Relaxed surfaces of PdPt4 (I4/m)

Miller indices refer to the conventional cell with roughly a = 6.2 Å, c = 3.9 Å. A slab's termination, or an adsorbate's site, needn't be the most stable one. Unless it was free, the lattice is the bulk crystal's, which may come from another functional.

A (121) slab (4 Pd and 16 Pt atoms), relaxed in RPBE:
20
Lattice="4.8836 0 0 2.4317 7.043 0 0 0 21.2054" pbc="T T F"
Pd 4.09 1.423 7.08
Pt 4.088 4.263 7.147
Pt 1.638 0.002 7.172
Pt 1.643 2.832 7.172
Pt 6.53 5.606 7.165
Pt 3.268 0.027 9.44
Pt 0.814 1.404 9.457
Pt 3.26 2.817 9.452
Pd 5.697 4.23 9.485
Pt 3.255 5.627 9.473
Pd 4.881 0 11.72
Pt 4.88 2.826 11.749
Pt 4.871 5.647 11.732
Pt 2.434 1.413 11.753
Pt 2.426 4.203 11.765
Pt 4.051 1.398 14.033
Pt 4.056 4.228 14.034
Pt 6.479 5.668 14.041
Pd 1.604 2.807 14.125
Pt 4.038 7.011 14.059

A (121) slab with H added as an adsorbate (1 H, 8 Pd and 32 Pt atoms), relaxed in RPBE with the first 20 atoms held:
41
Lattice="-2.4518 7.043 0 -9.7671 0 0 0 0 21.2054" pbc="T T F"
Pd -5.677 1.423 5.83
Pd -0.794 1.423 5.83
Pt -8.129 0.002 5.922
Pt -3.245 0.002 5.922
Pt -8.124 2.832 5.922
Pt -3.24 2.832 5.922
Pt -10.563 4.263 5.897
Pt -5.68 4.263 5.897
Pt -8.121 5.606 5.915
Pt -3.237 5.606 5.915
Pt -6.499 0.027 8.19
Pt -1.616 0.027 8.19
Pt -8.953 1.404 8.207
Pt -4.07 1.404 8.207
Pt -6.507 2.817 8.202
Pt -1.623 2.817 8.202
Pd -8.954 4.23 8.235
Pd -4.07 4.23 8.235
Pt -11.396 5.627 8.223
Pt -6.512 5.627 8.223
Pd -4.891 0.017 10.478
Pt -7.329 1.416 10.515
Pt -2.447 1.409 10.497
Pt -9.76 2.825 10.499
Pt -4.893 2.827 10.514
Pt -7.335 4.21 10.522
Pt -2.456 4.201 10.509
Pt -9.777 5.648 10.476
Pt -4.905 5.636 10.49
Pd -2.457 7.038 10.464
Pt -5.698 1.353 12.848
Pt -0.822 1.39 12.78
Pt -10.589 4.228 12.78
Pt -5.696 4.263 12.844
Pt -8.178 5.67 12.785
Pt -3.276 5.659 12.789
Pt -10.625 7.001 12.803
Pt -5.717 7.01 12.803
Pd -8.183 2.805 12.891
Pd -3.247 2.804 12.861
H -6.189 2.817 13.745

A (121) slab with H added as an adsorbate (1 H, 8 Pd and 32 Pt atoms), relaxed in RPBE with the first 20 atoms held:
41
Lattice="-2.4518 7.043 0 -9.7671 0 0 0 0 21.2054" pbc="T T F"
Pd -5.677 1.423 5.83
Pd -0.794 1.423 5.83
Pt -8.129 0.002 5.922
Pt -3.245 0.002 5.922
Pt -8.124 2.832 5.922
Pt -3.24 2.832 5.922
Pt -10.563 4.263 5.897
Pt -5.68 4.263 5.897
Pt -8.121 5.606 5.915
Pt -3.237 5.606 5.915
Pt -6.499 0.027 8.19
Pt -1.616 0.027 8.19
Pt -8.953 1.404 8.207
Pt -4.07 1.404 8.207
Pt -6.507 2.817 8.202
Pt -1.623 2.817 8.202
Pd -8.954 4.23 8.235
Pd -4.07 4.23 8.235
Pt -11.396 5.627 8.223
Pt -6.512 5.627 8.223
Pd -9.753 0.008 10.466
Pd -4.87 0.017 10.492
Pt -7.304 1.421 10.508
Pt -2.434 1.423 10.512
Pt -9.755 2.831 10.492
Pt -4.876 2.837 10.509
Pt -7.329 4.216 10.505
Pt -2.454 4.21 10.515
Pt -9.77 5.652 10.475
Pt -4.892 5.668 10.488
Pt -5.722 1.41 12.843
Pt -0.785 1.413 12.779
Pt -10.572 4.238 12.776
Pt -5.697 4.258 12.777
Pt -8.164 5.651 12.784
Pt -3.263 5.681 12.789
Pt -10.587 7.023 12.801
Pd -8.132 2.821 12.863
Pd -3.237 2.851 12.901
Pt -5.677 7.012 12.869
H -4.165 1.24 13.732

A (121) slab with H added as an adsorbate (1 H, 8 Pd and 32 Pt atoms), relaxed in RPBE with the first 20 atoms held:
41
Lattice="-2.4518 7.043 0 -9.7671 0 0 0 0 21.2054" pbc="T T F"
Pd -5.677 1.423 5.83
Pd -0.794 1.423 5.83
Pt -8.129 0.002 5.922
Pt -3.245 0.002 5.922
Pt -8.124 2.832 5.922
Pt -3.24 2.832 5.922
Pt -10.563 4.263 5.897
Pt -5.68 4.263 5.897
Pt -8.121 5.606 5.915
Pt -3.237 5.606 5.915
Pt -6.499 0.027 8.19
Pt -1.616 0.027 8.19
Pt -8.953 1.404 8.207
Pt -4.07 1.404 8.207
Pt -6.507 2.817 8.202
Pt -1.623 2.817 8.202
Pd -8.954 4.23 8.235
Pd -4.07 4.23 8.235
Pt -11.396 5.627 8.223
Pt -6.512 5.627 8.223
Pd -4.889 0.011 10.466
Pt -7.335 1.416 10.503
Pt -2.454 1.413 10.498
Pt -9.761 2.828 10.494
Pt -4.892 2.838 10.519
Pt -7.319 4.211 10.533
Pt -2.454 4.204 10.514
Pt -9.772 5.647 10.476
Pt -4.906 5.63 10.508
Pd -2.464 7.036 10.464
Pt -5.705 1.388 12.778
Pt -0.822 1.401 12.774
Pt -10.591 4.234 12.777
Pt -8.17 5.663 12.78
Pt -3.274 5.675 12.791
Pt -10.609 7.02 12.796
Pt -5.719 7.02 12.797
Pd -8.157 2.813 12.867
Pd -3.271 2.81 12.867
Pt -5.711 4.234 12.924
H -5.677 4.146 14.477

A (121) slab with S added as an adsorbate (8 Pd, 32 Pt and 1 S atoms), relaxed in RPBE with the first 20 atoms held:
41
Lattice="-2.4518 7.043 0 -9.7671 0 0 0 0 21.2054" pbc="T T F"
Pd -5.677 1.423 5.83
Pd -0.794 1.423 5.83
Pt -8.129 0.002 5.922
Pt -3.245 0.002 5.922
Pt -8.124 2.832 5.922
Pt -3.24 2.832 5.922
Pt -10.563 4.263 5.897
Pt -5.68 4.263 5.897
Pt -8.121 5.606 5.915
Pt -3.237 5.606 5.915
Pt -6.499 0.027 8.19
Pt -1.616 0.027 8.19
Pt -8.953 1.404 8.207
Pt -4.07 1.404 8.207
Pt -6.507 2.817 8.202
Pt -1.623 2.817 8.202
Pd -8.954 4.23 8.235
Pd -4.07 4.23 8.235
Pt -11.396 5.627 8.223
Pt -6.512 5.627 8.223
Pd -9.763 0.015 10.508
Pd -4.873 0.001 10.455
Pt -7.352 1.397 10.529
Pt -2.445 1.425 10.493
Pt -4.891 2.827 10.482
Pt -9.784 2.867 10.534
Pt -7.329 4.207 10.494
Pt -2.448 4.228 10.523
Pt -9.776 5.655 10.505
Pt -4.854 5.657 10.514
Pt -3.299 0.017 12.812
Pt -5.695 1.424 12.776
Pt -0.852 1.433 12.784
Pd -3.302 2.813 12.845
Pt -5.724 4.247 12.778
Pt -8.113 5.677 12.774
Pt -8.087 0.088 12.903
Pd -8.121 2.839 12.879
Pt -10.536 4.164 12.878
Pt -3.4 5.673 12.9
S -11.429 5.634 14.361

A (121) slab with S added as an adsorbate (8 Pd, 32 Pt and 1 S atoms), relaxed in RPBE with the first 20 atoms held:
41
Lattice="-2.4518 7.043 0 -9.7671 0 0 0 0 21.2054" pbc="T T F"
Pd -5.677 1.423 5.83
Pd -0.794 1.423 5.83
Pt -8.129 0.002 5.922
Pt -3.245 0.002 5.922
Pt -8.124 2.832 5.922
Pt -3.24 2.832 5.922
Pt -10.563 4.263 5.897
Pt -5.68 4.263 5.897
Pt -8.121 5.606 5.915
Pt -3.237 5.606 5.915
Pt -6.499 0.027 8.19
Pt -1.616 0.027 8.19
Pt -8.953 1.404 8.207
Pt -4.07 1.404 8.207
Pt -6.507 2.817 8.202
Pt -1.623 2.817 8.202
Pd -8.954 4.23 8.235
Pd -4.07 4.23 8.235
Pt -11.396 5.627 8.223
Pt -6.512 5.627 8.223
Pd -4.865 0.016 10.506
Pt -7.286 1.416 10.536
Pt -2.43 1.409 10.513
Pt -9.751 2.817 10.48
Pt -4.88 2.83 10.506
Pt -7.331 4.209 10.503
Pt -2.462 4.181 10.531
Pt -9.769 5.643 10.467
Pt -4.894 5.674 10.518
Pd -12.196 7.037 10.457
Pt -0.76 1.392 12.769
Pt -10.556 4.228 12.774
Pt -5.7 4.237 12.767
Pt -8.176 5.618 12.776
Pt -3.218 5.652 12.79
Pt -10.6 7.004 12.809
Pt -5.811 1.403 12.886
Pd -8.165 2.821 12.875
Pd -3.208 2.86 12.935
Pt -5.629 6.935 12.917
S -4.122 1.33 14.379

A (121) slab with S added as an adsorbate (8 Pd, 32 Pt and 1 S atoms), relaxed in RPBE with the first 20 atoms held:
41
Lattice="-2.4518 7.043 0 -9.7671 0 0 0 0 21.2054" pbc="T T F"
Pd -5.677 1.423 5.83
Pd -0.794 1.423 5.83
Pt -8.129 0.002 5.922
Pt -3.245 0.002 5.922
Pt -8.124 2.832 5.922
Pt -3.24 2.832 5.922
Pt -10.563 4.263 5.897
Pt -5.68 4.263 5.897
Pt -8.121 5.606 5.915
Pt -3.237 5.606 5.915
Pt -6.499 0.027 8.19
Pt -1.616 0.027 8.19
Pt -8.953 1.404 8.207
Pt -4.07 1.404 8.207
Pt -6.507 2.817 8.202
Pt -1.623 2.817 8.202
Pd -8.954 4.23 8.235
Pd -4.07 4.23 8.235
Pt -11.396 5.627 8.223
Pt -6.512 5.627 8.223
Pd -9.753 0.007 10.515
Pt -7.318 1.397 10.508
Pt -2.421 1.424 10.521
Pt -9.768 2.823 10.493
Pt -4.875 2.815 10.487
Pt -7.326 4.199 10.495
Pt -2.461 4.223 10.534
Pt -4.866 5.645 10.503
Pt -9.768 5.66 10.502
Pd -7.312 7.037 10.453
Pt -5.675 1.392 12.78
Pt -10.536 4.207 12.758
Pt -5.692 4.211 12.78
Pt -8.107 5.628 12.787
Pt -5.749 7.012 12.79
Pt -0.87 1.471 12.876
Pd -8.104 2.815 12.85
Pd -3.287 2.806 12.88
Pt -3.295 5.597 12.909
Pt -10.473 6.998 12.918
S -9.741 0.051 14.388
